Relaxed surfaces of CuGa5Se8 (P-42m)

Miller indices refer to the conventional cell with roughly a = 5.5 Å, c = 11.2 Å. A slab's termination, or an adsorbate's site, needn't be the most stable one. Unless it was free, the lattice is the bulk crystal's, which may come from another functional.

A (001) slab (4 Cu, 20 Ga and 32 Se atoms), relaxed in r2SCAN+rVV10 with the first 30 atoms held:
56
Lattice="5.4366 0 0 0 10.8731 0 0 0 36.3298" pbc="T T F"
Ga 2.718 2.718 12.617
Ga 2.718 8.155 12.617
Se 1.267 1.267 13.9
Se 4.17 4.17 13.9
Se 1.267 6.703 13.9
Se 4.17 9.607 13.9
Ga 2.718 0 15.447
Ga 0 2.718 15.447
Ga 2.718 5.437 15.447
Ga 0 8.155 15.447
Se 4.013 1.423 16.857
Se 1.423 4.013 16.857
Se 4.013 6.86 16.857
Se 1.423 9.45 16.857
Cu 0 0 18.165
Cu 0 5.437 18.165
Se 1.423 1.423 19.473
Se 4.013 4.013 19.473
Se 1.423 6.86 19.473
Se 4.013 9.45 19.473
Ga 2.718 0 20.882
Ga 0 2.718 20.882
Ga 2.718 5.437 20.882
Ga 0 8.155 20.882
Se 4.17 1.267 22.43
Se 1.267 4.17 22.43
Se 4.17 6.703 22.43
Se 1.267 9.607 22.43
Ga 2.718 2.718 23.712
Ga 2.718 8.155 23.712
Cu 0 0 8.181
Se 1.557 1.572 8.376
Se 4.092 4.108 8.351
Se 1.344 6.766 8.351
Se 3.88 9.301 8.376
Ga 2.718 5.437 9.736
Ga 2.718 0 9.812
Ga 5.41 2.815 9.782
Ga 0.027 8.058 9.782
Se 4.195 1.272 11.326
Se 1.285 4.186 11.35
Se 4.152 6.688 11.35
Se 1.242 9.601 11.326
Se 1.285 1.251 24.98
Se 4.195 4.165 25.004
Se 1.242 6.708 25.004
Se 4.152 9.622 24.98
Ga 5.41 2.622 26.547
Ga 2.718 5.437 26.518
Ga 0.027 8.251 26.547
Ga 2.718 0 26.594
Se 4.092 1.329 27.979
Se 1.557 3.865 27.953
Se 3.88 7.008 27.953
Se 1.344 9.544 27.979
Cu 0 5.437 28.149
